Relaxed surfaces of TaSnNi6 (P4/mmm)

Miller indices refer to the conventional cell with roughly a = 3.7 Å, c = 7.3 Å. A slab's termination, or an adsorbate's site, needn't be the most stable one. Unless it was free, the lattice is the bulk crystal's, which may come from another functional.

A (112) slab (24 Ni, 4 Sn and 4 Ta atoms), relaxed in RPBE:
32
Lattice="5.2828 0 0 0 9.1521 0 0 0 21.4584" pbc="T T F"
Sn 0 3.028 7.183
Ni 1.319 0.687 7.551
Ni 3.964 0.687 7.551
Ni 2.641 3.093 7.596
Ni 1.334 5.364 7.576
Ni 3.949 5.364 7.576
Ni 0 7.615 7.551
Ta 2.641 7.602 7.625
Sn 2.641 1.522 9.65
Ni 0 1.564 9.626
Ta 0 6.111 9.595
Ni 1.324 8.335 9.63
Ni 3.959 8.335 9.63
Ni 1.301 3.861 9.692
Ni 3.981 3.861 9.692
Ni 2.641 6.088 9.659
Sn 0 0.007 11.809
Ni 1.318 2.346 11.829
Ni 3.965 2.346 11.829
Ni 0 4.593 11.8
Ni 1.34 6.82 11.766
Ni 3.943 6.82 11.766
Ni 2.641 9.117 11.832
Ta 2.641 4.57 11.863
Ta 0 3.079 13.833
Ni 1.322 0.841 13.907
Ni 3.961 0.841 13.907
Ni 2.641 3.066 13.907
Ni 1.307 5.317 13.882
Ni 3.976 5.317 13.882
Ni 0 7.588 13.862
Sn 2.641 7.653 14.276

A (112) slab with Cl added as an adsorbate (1 Cl, 24 Ni, 4 Sn and 4 Ta atoms), relaxed in RPBE with the first 16 atoms held:
33
Lattice="5.2828 0 0 0 9.1521 0 0 0 21.4584" pbc="T T F"
Sn 0 3.028 5.933
Ni 1.319 0.687 6.301
Ni 3.964 0.687 6.301
Ni 2.641 3.093 6.346
Ni 1.334 5.364 6.326
Ni 3.949 5.364 6.326
Ni 0 7.615 6.301
Ta 2.641 7.602 6.375
Ta 0 6.111 8.345
Sn 2.641 1.522 8.4
Ni 0 1.564 8.376
Ni 1.301 3.861 8.442
Ni 3.981 3.861 8.442
Ni 2.641 6.088 8.409
Ni 1.324 8.335 8.38
Ni 3.959 8.335 8.38
Ni 0 4.586 10.525
Ni 1.341 6.815 10.5
Ni 3.942 6.815 10.5
Sn 0 0.005 10.563
Ni 1.302 2.339 10.598
Ni 3.98 2.339 10.598
Ta 2.641 4.565 10.586
Ni 2.641 9.131 10.644
Ta 0 3.108 12.64
Ni 2.641 3.102 12.613
Ni 1.301 5.297 12.62
Ni 3.982 5.297 12.62
Ni 0 7.515 12.568
Ni 1.365 0.798 12.688
Ni 3.917 0.798 12.688
Sn 2.641 7.58 12.994
Cl 0 1.465 14.508

A (112) slab with Cl added as an adsorbate (1 Cl, 24 Ni, 4 Sn and 4 Ta atoms), relaxed in RPBE with the first 16 atoms held:
33
Lattice="5.2828 0 0 0 9.1521 0 0 0 21.4584" pbc="T T F"
Sn 0 3.028 5.933
Ni 1.319 0.687 6.301
Ni 3.964 0.687 6.301
Ni 2.641 3.093 6.346
Ni 1.334 5.364 6.326
Ni 3.949 5.364 6.326
Ni 0 7.615 6.301
Ta 2.641 7.602 6.375
Ta 0 6.111 8.345
Sn 2.641 1.522 8.4
Ni 0 1.564 8.376
Ni 1.301 3.861 8.442
Ni 3.981 3.861 8.442
Ni 2.641 6.088 8.409
Ni 1.324 8.335 8.38
Ni 3.959 8.335 8.38
Sn 0 0.012 10.536
Ni 1.336 6.821 10.503
Ni 3.947 6.821 10.503
Ni 1.293 2.359 10.607
Ni 3.99 2.359 10.607
Ni 0 4.573 10.552
Ta 2.641 4.566 10.581
Ni 2.641 9.125 10.567
Ni 1.321 0.831 12.617
Ni 3.961 0.831 12.617
Ni 2.641 3.075 12.614
Ni 1.308 5.335 12.595
Ni 3.975 5.335 12.595
Ni 0 7.592 12.583
Ta 0 3.099 12.843
Sn 2.641 7.655 13.003
Cl 0 3.035 15.171

A (112) slab with Cl added as an adsorbate (1 Cl, 24 Ni, 4 Sn and 4 Ta atoms), relaxed in RPBE with the first 16 atoms held:
33
Lattice="5.2828 0 0 0 9.1521 0 0 0 21.4584" pbc="T T F"
Sn 0 3.028 5.933
Ni 1.319 0.687 6.301
Ni 3.964 0.687 6.301
Ni 2.641 3.093 6.346
Ni 1.334 5.364 6.326
Ni 3.949 5.364 6.326
Ni 0 7.615 6.301
Ta 2.641 7.602 6.375
Ta 0 6.111 8.345
Sn 2.641 1.522 8.4
Ni 0 1.564 8.376
Ni 1.301 3.861 8.442
Ni 3.981 3.861 8.442
Ni 2.641 6.088 8.409
Ni 1.324 8.335 8.38
Ni 3.959 8.335 8.38
Sn 5.273 0.012 10.534
Ni 1.323 6.831 10.503
Ni 3.931 6.805 10.545
Ni 1.335 2.359 10.593
Ni 3.975 2.371 10.615
Ta 2.621 4.583 10.573
Ni 5.264 4.578 10.568
Ni 2.63 9.132 10.57
Ni 1.289 0.841 12.642
Ni 3.961 0.816 12.625
Ni 1.277 5.367 12.565
Ni 3.966 5.37 12.64
Ni 0.011 7.63 12.609
Ta 0.015 3.057 12.657
Ni 2.59 3.058 12.679
Sn 2.64 7.69 12.994
Cl 3.914 3.841 14.556

A (112) slab with OH added as an adsorbate (1 H, 24 Ni, 1 O, 4 Sn and 4 Ta atoms), relaxed in RPBE with the first 16 atoms held:
34
Lattice="5.2828 0 0 0 9.1521 0 0 0 21.4584" pbc="T T F"
Sn 0 3.028 5.933
Ni 1.319 0.687 6.301
Ni 3.964 0.687 6.301
Ni 2.641 3.093 6.346
Ni 1.334 5.364 6.326
Ni 3.949 5.364 6.326
Ni 0 7.615 6.301
Ta 2.641 7.602 6.375
Ta 0 6.111 8.345
Sn 2.641 1.522 8.4
Ni 0 1.564 8.376
Ni 1.301 3.861 8.442
Ni 3.981 3.861 8.442
Ni 2.641 6.088 8.409
Ni 1.324 8.335 8.38
Ni 3.959 8.335 8.38
Sn 5.281 0.01 10.532
Ni 5.281 4.577 10.546
Ni 1.335 6.822 10.505
Ni 3.945 6.823 10.505
Ni 1.295 2.356 10.594
Ni 3.998 2.363 10.617
Ta 2.639 4.562 10.575
Ni 2.64 9.124 10.565
Ni 1.313 0.83 12.614
Ni 3.958 0.83 12.614
Ni 2.627 3.07 12.605
Ni 1.304 5.324 12.591
Ni 3.964 5.33 12.589
Ni 5.278 7.591 12.583
Ta 5.272 3.097 12.929
Sn 2.635 7.655 12.992
O 5.229 3.071 14.841
H 4.561 2.817 15.493
